Relaxed structures from a DFT study of interstitial H near the interface of pseudomorphic Si0.75Ge0.25 on Si(001)

They can include metastable forms and reference structures, such as a clean host or a free molecule. Learned potentials proposed many of the starting structures, and made any amorphous part.

A periodic cell (Ge30HSi210, net moment 1 μB), relaxed in r2SCAN:
241
Lattice="12.174 0 0 0 12.174 0 0 0 32.9198" pbc="T T T"
Si 7.909 0.599 0.685
Si 11.559 1.852 0.69
Si 3.033 3.03 0.71
Si 6.676 4.285 0.689
Ge 10.339 5.473 0.713
Si 1.824 6.681 0.706
Si 5.465 7.924 0.705
Ge 9.117 9.133 0.712
Ge 0.624 10.307 0.689
Si 4.264 11.563 0.714
Ge 0.005 0.022 2.083
Si 3.652 1.212 2.078
Ge 7.303 2.442 2.081
Si 10.961 3.63 2.102
Si 2.4 4.847 2.059
Si 6.098 6.106 2.054
Si 9.742 7.306 2.116
Si 1.221 8.475 2.102
Si 4.85 9.735 2.084
Si 8.463 10.977 2.082
Ge 4.241 5.493 3.435
Si 7.903 6.708 3.435
Si 1.855 0.605 3.462
Si 5.462 1.795 3.457
Si 9.155 3.027 3.473
Si 0.594 4.271 3.454
Si 11.571 7.891 3.47
Si 3.03 9.128 3.457
Si 6.663 10.35 3.457
Ge 10.295 11.568 3.487
Si 6.079 -0.001 4.834
Ge 8.522 4.875 4.849
Si 12.166 6.073 4.849
Si 3.601 7.315 4.836
Si 7.284 8.514 4.787
Si 10.955 9.709 4.816
Si 2.451 10.963 4.813
Si 9.712 1.24 4.888
Ge 1.198 2.43 4.862
Ge 4.859 3.622 4.871
Si 7.879 0.635 6.217
Si 10.371 5.462 6.246
Si 1.808 6.679 6.215
Ge 5.468 7.88 6.199
Ge 9.123 9.078 6.197
Ge 0.597 10.368 6.205
Si 4.247 11.6 6.184
Si 11.524 1.822 6.266
Si 3.018 3.043 6.274
Si 6.697 4.247 6.255
Si 12.16 0.021 7.636
Si 3.634 1.204 7.593
Si 7.291 2.433 7.612
Si 10.946 3.647 7.633
Si 2.413 4.872 7.612
Si 6.066 6.047 7.614
Si 9.71 7.246 7.611
Si 1.178 8.5 7.559
Ge 4.87 9.78 7.592
Ge 8.527 10.971 7.609
Si 5.452 1.822 8.944
Si 1.821 0.624 8.981
Si 9.114 3.027 8.991
Si 0.6 4.264 8.997
Si 4.245 5.438 8.972
Si 7.89 6.645 8.963
Ge 11.539 7.913 8.996
Ge 2.969 9.154 8.963
Si 6.7 10.349 8.996
Si 10.363 11.571 9.019
Si 4.828 3.605 10.333
Si 8.474 4.845 10.344
Ge 6.108 0.021 10.371
Si 9.72 1.21 10.364
Si 1.236 2.446 10.351
Si 0.006 6.074 10.38
Ge 3.608 7.277 10.358
Ge 7.312 8.495 10.368
Si 10.944 9.759 10.408
Si 2.368 10.984 10.366
Ge 11.578 1.792 11.741
Si 3.027 3.042 11.75
Si 6.654 4.182 11.677
Ge 10.304 5.5 11.738
Si 5.438 7.908 11.723
Si 7.941 0.627 11.784
Si 1.794 6.671 11.784
Si 9.128 9.164 11.78
Si 0.603 10.342 11.765
Ge 4.215 11.572 11.757
Si 5.755 5.943 12.89
Si 3.603 1.234 13.141
Si 7.305 2.449 13.13
Si 2.396 4.845 13.136
Si 9.773 7.364 13.138
Si 1.27 8.534 13.116
Ge 10.934 3.649 13.174
Ge 4.89 9.713 13.185
Si 8.536 10.978 13.154
Si 0.009 12.135 13.161
H 6.996 6.345 13.855
Si 1.826 0.573 14.518
Ge 5.464 1.824 14.523
Si 9.081 3.073 14.536
Si 0.614 4.246 14.524
Si 4.182 5.448 14.531
Ge 11.606 7.965 14.522
Si 6.744 10.365 14.549
Si 10.358 11.562 14.522
Si 3.037 9.114 14.551
Si 8.236 6.817 14.788
Ge 9.722 1.228 15.914
Ge 1.233 2.418 15.919
Si 4.88 3.678 15.919
Ge 0.032 6.072 15.933
Si 3.669 7.301 15.903
Si 10.958 9.783 15.931
Si 2.44 10.946 15.904
Si 6.091 12.156 15.925
Si 8.572 4.855 15.979
Si 7.34 8.593 15.975
Si 7.886 0.602 17.308
Si 11.565 1.832 17.32
Si 3.083 3.055 17.299
Si 6.7 4.282 17.285
Si 10.372 5.461 17.34
Si 1.879 6.702 17.309
Si 5.49 7.917 17.273
Si 9.162 9.168 17.324
Si 0.619 10.364 17.283
Si 4.26 11.557 17.274
Si 3.671 1.216 18.645
Si 7.307 2.448 18.649
Si 1.232 8.533 18.646
Si 4.875 9.739 18.642
Si 0.01 0.004 18.661
Si 10.982 3.646 18.694
Si 2.459 4.87 18.664
Si 6.099 6.102 18.651
Si 9.753 7.314 18.66
Si 8.534 10.979 18.686
Si 1.841 0.618 20.011
Si 5.488 1.83 20.014
Si 9.134 3.045 20.022
Si 0.636 4.263 20.033
Si 4.279 5.486 20.02
Si 7.924 6.707 20.017
Si 11.582 7.918 20.014
Si 3.054 9.139 20.012
Si 6.698 10.349 20.017
Si 10.363 11.58 20.033
Si 6.096 0.004 21.374
Si 9.75 1.227 21.387
Si 1.237 2.436 21.384
Si 4.881 3.655 21.377
Si 8.528 4.876 21.374
Si 0.013 6.094 21.378
Si 3.66 7.312 21.375
Si 7.309 8.526 21.378
Si 10.966 9.742 21.377
Si 2.446 10.964 21.373
Si 7.921 0.609 22.737
Si 11.577 1.836 22.74
Si 3.058 3.048 22.741
Si 6.706 4.263 22.737
Si 10.357 5.483 22.732
Si 1.836 6.703 22.738
Si 5.484 7.917 22.737
Si 9.138 9.133 22.735
Si 0.618 10.354 22.734
Si 4.269 11.572 22.735
Si 0.006 0.005 24.096
Si 3.66 1.221 24.099
Si 7.312 2.435 24.096
Si 10.964 3.66 24.098
Si 2.441 4.875 24.096
Si 6.092 6.089 24.095
Si 9.745 7.306 24.094
Si 1.223 8.529 24.096
Si 4.875 9.744 24.094
Si 8.528 10.958 24.098
Si 1.831 0.615 25.455
Si 5.486 1.827 25.456
Si 9.136 3.045 25.455
Si 0.614 4.269 25.457
Si 4.266 5.481 25.455
Si 7.919 6.696 25.454
Si 11.569 7.917 25.454
Si 3.049 9.137 25.453
Si 6.7 10.349 25.455
Si 10.353 11.569 25.456
Si 6.089 0 26.815
Si 9.742 1.22 26.817
Si 1.22 2.441 26.815
Si 4.872 3.653 26.813
Si 8.522 4.868 26.814
Si 0.002 6.092 26.817
Si 3.654 7.308 26.81
Si 7.309 8.521 26.812
Si 10.96 9.742 26.815
Si 2.438 10.962 26.813
Si 7.912 0.609 28.174
Si 11.569 1.831 28.176
Si 3.047 3.047 28.173
Si 6.695 4.259 28.174
Si 10.347 5.476 28.172
Si 1.83 6.701 28.172
Si 5.481 7.911 28.168
Si 9.132 9.133 28.173
Si 0.613 10.351 28.172
Si 4.261 11.568 28.175
Si 0.004 0.002 29.531
Si 3.651 1.221 29.536
Si 7.298 2.432 29.536
Si 10.955 3.654 29.54
Si 2.436 4.874 29.531
Si 6.079 6.084 29.53
Si 9.733 7.301 29.528
Si 1.221 8.526 29.532
Si 4.872 9.735 29.525
Si 8.521 10.959 29.535
Si 1.827 0.609 30.895
Si 5.472 1.827 30.902
Si 9.123 3.039 30.893
Si 0.614 4.264 30.892
Si 4.255 5.48 30.899
Si 7.901 6.696 30.885
Si 11.562 7.907 30.879
Si 3.052 9.125 30.891
Si 6.69 10.349 30.89
Si 10.35 11.572 30.887
Si 8.491 4.865 32.238
Si 0.014 6.095 32.245
Si 7.272 8.514 32.242
Si 10.949 9.734 32.221
Si 2.469 10.959 32.241
Si 9.738 1.217 32.259
Si 1.216 2.436 32.255
Si 4.853 3.653 32.264
Si 3.646 7.303 32.267
Si 6.081 12.17 32.258

A periodic cell (Ge30HSi210, net moment 1 μB), relaxed in r2SCAN:
241
Lattice="12.174 0 0 0 12.174 0 0 0 32.9198" pbc="T T T"
Si 7.911 0.607 0.684
Si 11.562 1.861 0.69
Si 3.036 3.039 0.709
Si 6.679 4.294 0.688
Ge 10.343 5.484 0.711
Si 1.829 6.691 0.709
Si 5.468 7.932 0.707
Ge 9.12 9.142 0.713
Ge 0.627 10.315 0.69
Si 4.267 11.571 0.715
Ge 0.01 0.033 2.084
Si 3.656 1.224 2.078
Ge 7.309 2.452 2.08
Si 10.969 3.643 2.098
Si 2.406 4.857 2.061
Si 6.104 6.115 2.055
Si 9.749 7.316 2.116
Si 1.228 8.487 2.106
Si 4.855 9.745 2.087
Si 8.468 10.988 2.082
Ge 4.247 5.505 3.437
Si 7.909 6.72 3.435
Si 1.86 0.62 3.463
Si 5.466 1.809 3.456
Si 9.163 3.046 3.467
Si 0.601 4.283 3.457
Si 11.578 7.903 3.472
Si 3.037 9.144 3.463
Si 6.669 10.364 3.458
Ge 10.299 11.582 3.487
Si 6.086 0.017 4.832
Ge 8.531 4.889 4.849
Si 3.607 7.327 4.837
Si 7.293 8.528 4.786
Si 10.961 9.723 4.814
Si 2.461 10.985 4.818
Si 9.723 1.264 4.879
Ge 1.208 2.444 4.867
Ge 4.868 3.635 4.873
Si 0.001 6.085 4.853
Si 7.889 0.669 6.202
Si 10.378 5.475 6.249
Si 1.818 6.691 6.22
Ge 5.476 7.896 6.197
Ge 9.131 9.092 6.198
Ge 0.602 10.387 6.202
Si 4.258 11.63 6.191
Si 11.532 1.839 6.267
Si 3.029 3.059 6.279
Si 6.706 4.264 6.257
Si 12.17 0.039 7.636
Si 3.655 1.236 7.618
Si 7.304 2.455 7.618
Si 10.956 3.662 7.637
Si 2.426 4.886 7.621
Si 6.077 6.065 7.615
Si 9.718 7.259 7.617
Si 1.178 8.516 7.552
Ge 4.878 9.801 7.585
Ge 8.549 11.011 7.582
Si 1.829 0.644 8.984
Si 5.476 1.872 8.977
Si 9.125 3.04 8.997
Si 0.612 4.275 9
Si 4.265 5.455 8.98
Si 7.897 6.652 8.969
Ge 11.55 7.922 9.001
Ge 2.968 9.183 8.951
Si 6.719 10.406 8.956
Si 10.374 11.584 9.018
Ge 3.589 7.296 10.336
Ge 7.357 8.565 10.303
Ge 6.119 0.044 10.371
Si 9.733 1.216 10.367
Si 1.248 2.462 10.36
Si 4.859 3.658 10.382
Si 8.491 4.854 10.357
Si 0.026 6.082 10.385
Si 10.947 9.767 10.408
Si 2.368 11.001 10.368
Si 5.394 8.185 11.55
Ge 11.591 1.797 11.748
Si 6.713 4.182 11.744
Ge 10.328 5.498 11.741
Si 7.963 0.601 11.785
Si 3.038 3.07 11.759
Si 1.805 6.687 11.797
Si 9.139 9.153 11.784
Si 0.602 10.349 11.767
Ge 4.207 11.629 11.75
H 5.818 6.957 12.454
Si 7.337 2.41 13.14
Si 2.445 4.873 13.148
Si 9.701 7.324 13.139
Si 1.231 8.532 13.125
Si 3.603 1.267 13.156
Ge 10.962 3.65 13.185
Ge 4.854 9.788 13.196
Si 8.538 10.955 13.158
Si 0.011 12.136 13.165
Si 6.218 5.698 13.442
Si 1.828 0.571 14.522
Ge 5.479 1.817 14.534
Si 9.1 3.061 14.547
Si 0.653 4.253 14.529
Ge 11.554 7.937 14.516
Si 10.358 11.547 14.523
Si 4.226 5.425 14.595
Si 7.971 6.68 14.596
Si 3.015 9.097 14.551
Si 6.74 10.348 14.552
Ge 9.726 1.21 15.918
Ge 1.234 2.411 15.927
Ge 0.025 6.064 15.937
Si 3.664 7.295 15.916
Si 7.312 8.517 15.914
Si 10.947 9.762 15.929
Si 2.434 10.935 15.905
Si 6.086 12.138 15.929
Si 4.866 3.638 15.963
Si 8.546 4.858 15.951
Si 7.883 0.586 17.308
Si 11.564 1.817 17.323
Si 3.069 3.021 17.334
Si 6.703 4.261 17.292
Si 10.354 5.446 17.329
Si 1.868 6.693 17.314
Si 5.488 7.906 17.278
Si 9.133 9.122 17.285
Si 0.61 10.346 17.282
Si 4.254 11.54 17.279
Si 4.87 9.725 18.647
Si 3.66 1.185 18.666
Si 7.302 2.429 18.656
Si 10.968 3.635 18.685
Si 2.449 4.858 18.67
Si 6.093 6.084 18.653
Si 9.746 7.297 18.652
Si 1.226 8.521 18.651
Si 8.518 10.939 18.658
Si 0.005 12.159 18.66
Si 1.83 0.592 20.022
Si 5.483 1.813 20.02
Si 9.129 3.029 20.023
Si 0.622 4.252 20.029
Si 4.273 5.472 20.022
Si 7.918 6.692 20.013
Si 11.572 7.906 20.009
Si 3.048 9.124 20.015
Si 6.693 10.334 20.015
Si 10.348 11.552 20.014
Si 9.742 1.204 21.378
Si 1.227 2.423 21.381
Si 4.875 3.643 21.378
Si 8.523 4.863 21.374
Si 0.005 6.083 21.377
Si 3.655 7.299 21.377
Si 7.305 8.513 21.378
Si 10.96 9.729 21.375
Si 2.439 10.945 21.383
Si 6.093 12.162 21.378
Si 7.917 0.597 22.738
Si 11.569 1.819 22.735
Si 3.049 3.037 22.739
Si 6.7 4.254 22.736
Si 10.35 5.473 22.733
Si 1.829 6.692 22.737
Si 5.48 7.907 22.738
Si 9.133 9.123 22.736
Si 0.609 10.34 22.738
Si 4.265 11.56 22.738
Si 3.657 1.212 24.098
Si 7.309 2.427 24.095
Si 10.959 3.647 24.093
Si 2.436 4.865 24.095
Si 6.089 6.08 24.096
Si 9.741 7.297 24.095
Si 1.218 8.516 24.098
Si 4.873 9.734 24.097
Si 8.526 10.949 24.099
Si 0.003 12.169 24.096
Si 1.828 0.608 25.454
Si 5.482 1.822 25.455
Si 9.133 3.038 25.454
Si 0.61 4.259 25.454
Si 4.262 5.475 25.453
Si 7.915 6.69 25.455
Si 11.565 7.909 25.456
Si 3.045 9.13 25.454
Si 6.698 10.343 25.457
Si 10.351 11.563 25.458
Si 9.741 1.216 26.818
Si 1.219 2.435 26.815
Si 4.871 3.649 26.812
Si 8.521 4.863 26.814
Si -0.001 6.084 26.817
Si 3.653 7.303 26.81
Si 7.308 8.517 26.814
Si 10.959 9.737 26.816
Si 2.437 10.957 26.813
Si 6.088 12.17 26.815
Si 7.911 0.608 28.174
Si 11.568 1.83 28.177
Si 3.046 3.045 28.173
Si 6.693 4.257 28.174
Si 10.345 5.474 28.174
Si 1.828 6.698 28.172
Si 5.479 7.91 28.168
Si 9.131 9.132 28.175
Si 0.612 10.349 28.172
Si 4.26 11.567 28.175
Si 0.005 0.002 29.531
Si 3.652 1.222 29.536
Si 7.299 2.432 29.536
Si 10.956 3.654 29.541
Si 2.437 4.874 29.53
Si 6.08 6.084 29.53
Si 9.734 7.301 29.529
Si 1.222 8.526 29.532
Si 4.873 9.736 29.526
Si 8.521 10.96 29.535
Si 1.828 0.612 30.895
Si 5.473 1.831 30.902
Si 9.124 3.043 30.894
Si 0.615 4.268 30.892
Si 4.256 5.483 30.899
Si 7.902 6.7 30.885
Si 11.564 7.912 30.879
Si 3.053 9.128 30.891
Si 6.691 10.352 30.89
Si 10.351 11.576 30.888
Si 8.495 4.871 32.239
Si 0.019 6.102 32.245
Si 7.275 8.519 32.243
Si 10.953 9.739 32.222
Si 2.472 10.964 32.242
Si 6.084 0.001 32.258
Si 9.741 1.222 32.259
Si 1.219 2.442 32.254
Si 4.856 3.658 32.264
Si 3.65 7.308 32.267

A periodic cell (Ge30HSi210, charge -1), relaxed in r2SCAN:
241
Lattice="12.174 0 0 0 12.174 0 0 0 32.9198" pbc="T T T"
Si 7.913 0.601 0.692
Si 11.562 1.856 0.697
Si 3.037 3.035 0.714
Si 6.679 4.289 0.693
Ge 10.342 5.478 0.718
Si 1.828 6.688 0.712
Si 5.469 7.928 0.71
Ge 9.12 9.138 0.718
Ge 0.627 10.312 0.695
Si 4.268 11.567 0.719
Ge 0.01 0.028 2.092
Si 3.658 1.218 2.085
Ge 7.307 2.446 2.087
Si 10.967 3.636 2.109
Si 2.407 4.854 2.065
Si 6.106 6.111 2.059
Si 9.749 7.312 2.124
Si 1.23 8.484 2.112
Si 4.857 9.742 2.092
Si 8.472 10.982 2.093
Ge 4.249 5.5 3.442
Si 7.909 6.715 3.443
Si 1.861 0.613 3.471
Si 5.468 1.801 3.467
Si 9.159 3.036 3.479
Si 0.602 4.28 3.463
Si 11.58 7.901 3.479
Si 3.039 9.139 3.471
Si 6.67 10.357 3.468
Ge 10.304 11.572 3.502
Si 6.086 0.007 4.846
Si 3.615 7.322 4.845
Si 7.295 8.521 4.799
Si 10.971 9.714 4.835
Si 2.464 10.978 4.829
Si 9.716 1.251 4.895
Ge 1.208 2.439 4.871
Ge 4.868 3.63 4.881
Ge 8.53 4.883 4.859
Si 0.005 6.084 4.858
Si 7.886 0.647 6.23
Si 1.825 6.686 6.226
Ge 5.479 7.89 6.214
Ge 9.134 9.087 6.212
Ge 0.618 10.371 6.228
Si 4.258 11.618 6.207
Si 11.529 1.835 6.269
Si 3.028 3.052 6.286
Si 6.705 4.259 6.269
Si 10.381 5.475 6.253
Si 12.166 0.038 7.639
Si 3.656 1.23 7.625
Si 7.301 2.446 7.628
Si 10.957 3.663 7.639
Si 2.427 4.88 7.626
Si 6.079 6.058 7.634
Si 9.721 7.255 7.627
Si 1.214 8.501 7.584
Ge 4.878 9.791 7.609
Ge 8.537 10.985 7.622
Si 1.824 0.638 8.984
Si 5.476 1.856 8.991
Si 9.126 3.047 8.997
Si 0.612 4.272 9.006
Si 4.255 5.45 8.991
Si 7.9 6.663 8.985
Ge 11.563 7.919 9
Ge 3.006 9.14 9.009
Si 6.709 10.359 9.007
Si 10.378 11.579 9.026
Ge 6.117 0.029 10.389
Si 9.736 1.228 10.36
Si 1.253 2.458 10.364
Si 4.867 3.653 10.387
Si 8.482 4.854 10.365
Si 0.023 6.081 10.39
Ge 3.677 7.27 10.419
Ge 7.312 8.517 10.39
Si 10.951 9.757 10.406
Si 2.366 10.995 10.363
Ge 11.591 1.801 11.75
Ge 10.318 5.519 11.747
Si 7.961 0.659 11.783
Si 3.044 3.067 11.766
Si 6.681 4.271 11.767
Si 1.81 6.682 11.79
Si 5.503 7.903 11.823
Si 9.137 9.173 11.785
Si 0.604 10.344 11.765
Ge 4.19 11.609 11.753
Si 7.315 2.464 13.135
Si 9.678 7.346 13.15
Si 1.22 8.524 13.126
Si 8.58 11.017 13.123
Si 3.622 1.262 13.157
Ge 10.952 3.66 13.181
Si 2.443 4.876 13.153
Si 6.092 6.078 13.17
Ge 4.79 9.739 13.16
Si 0.024 12.138 13.165
H 7.229 8.793 13.36
Si 6.813 10.093 14.347
Si 1.84 0.575 14.518
Ge 5.497 1.782 14.546
Si 9.095 3.06 14.544
Si 0.646 4.258 14.525
Si 4.266 5.468 14.53
Si 7.901 6.7 14.543
Ge 11.541 7.937 14.508
Si 10.371 11.57 14.521
Si 2.982 9.111 14.56
Si 6.13 12.012 15.829
Ge 9.713 1.212 15.922
Ge 1.229 2.415 15.918
Si 4.88 3.658 15.911
Si 8.515 4.876 15.905
Ge 0.017 6.071 15.931
Si 3.661 7.295 15.903
Si 10.941 9.768 15.922
Si 2.432 10.948 15.916
Si 7.324 8.482 15.965
Si 4.291 11.554 17.239
Si 7.845 0.568 17.271
Si 11.555 1.827 17.314
Si 3.083 3.043 17.295
Si 6.7 4.259 17.276
Si 10.324 5.458 17.295
Si 1.867 6.699 17.303
Si 5.478 7.908 17.289
Si 9.136 9.128 17.302
Si 0.601 10.358 17.276
Si 3.669 1.191 18.627
Si 7.299 2.417 18.627
Si 6.084 6.078 18.644
Si 9.749 7.298 18.649
Si 1.223 8.529 18.64
Si 4.862 9.74 18.635
Si 10.951 3.651 18.663
Si 2.448 4.861 18.655
Si 8.514 10.955 18.65
Si 12.17 12.171 18.656
Si 1.836 0.607 19.998
Si 5.48 1.816 20.001
Si 9.118 3.031 20.004
Si 0.613 4.259 20.009
Si 4.269 5.469 20.017
Si 7.913 6.693 20.002
Si 11.576 7.905 20.005
Si 3.045 9.134 20.006
Si 6.69 10.337 20.003
Si 10.341 11.561 20.009
Si 9.736 1.213 21.37
Si 1.221 2.428 21.364
Si 4.872 3.639 21.369
Si 8.519 4.864 21.363
Si 0.008 6.084 21.371
Si 3.653 7.303 21.365
Si 7.302 8.515 21.367
Si 10.957 9.733 21.364
Si 2.436 10.957 21.367
Si 6.088 12.166 21.365
Si 7.912 0.601 22.729
Si 11.566 1.824 22.725
Si 3.043 3.039 22.729
Si 6.697 4.254 22.728
Si 10.348 5.474 22.723
Si 1.831 6.694 22.731
Si 5.478 7.909 22.729
Si 9.13 9.125 22.726
Si 0.608 10.347 22.725
Si 4.262 11.563 22.728
Si 3.652 1.214 24.09
Si 7.305 2.429 24.089
Si 10.957 3.65 24.087
Si 2.436 4.866 24.089
Si 6.086 6.081 24.088
Si 9.74 7.299 24.087
Si 1.217 8.522 24.089
Si 4.87 9.737 24.088
Si 8.523 10.951 24.09
Si 12.172 12.172 24.088
Si 1.824 0.608 25.449
Si 5.478 1.823 25.449
Si 9.131 3.039 25.449
Si 0.608 4.261 25.449
Si 4.261 5.475 25.45
Si 7.914 6.69 25.448
Si 11.564 7.911 25.449
Si 3.043 9.131 25.448
Si 6.695 10.344 25.45
Si 10.348 11.564 25.451
Si 9.739 1.216 26.814
Si 1.217 2.436 26.811
Si 4.87 3.649 26.81
Si 8.519 4.864 26.811
Si 12.172 6.086 26.812
Si 3.651 7.303 26.806
Si 7.306 8.517 26.809
Si 10.957 9.738 26.811
Si 2.435 10.957 26.81
Si 6.085 12.171 26.81
Si 7.909 0.607 28.172
Si 11.566 1.829 28.175
Si 3.045 3.045 28.172
Si 6.692 4.256 28.173
Si 10.345 5.473 28.171
Si 1.827 6.698 28.17
Si 5.478 7.909 28.165
Si 9.13 9.131 28.172
Si 0.61 10.348 28.17
Si 4.258 11.566 28.173
Si 0.004 0.001 29.531
Si 3.652 1.22 29.536
Si 7.298 2.431 29.536
Si 10.956 3.653 29.54
Si 2.436 4.873 29.53
Si 6.079 6.084 29.53
Si 9.733 7.3 29.528
Si 1.22 8.524 29.532
Si 4.872 9.735 29.525
Si 8.52 10.959 29.534
Si 1.827 0.61 30.897
Si 5.473 1.828 30.905
Si 9.124 3.04 30.896
Si 0.615 4.266 30.895
Si 4.255 5.481 30.901
Si 7.902 6.697 30.887
Si 11.563 7.909 30.881
Si 3.053 9.127 30.892
Si 6.69 10.35 30.891
Si 10.35 11.573 30.889
Si 8.495 4.868 32.242
Si 0.018 6.099 32.249
Si 7.275 8.517 32.246
Si 10.952 9.736 32.225
Si 2.472 10.962 32.244
Si 9.741 1.219 32.263
Si 1.219 2.439 32.258
Si 4.856 3.655 32.267
Si 3.649 7.306 32.27
Si 6.085 12.172 32.262
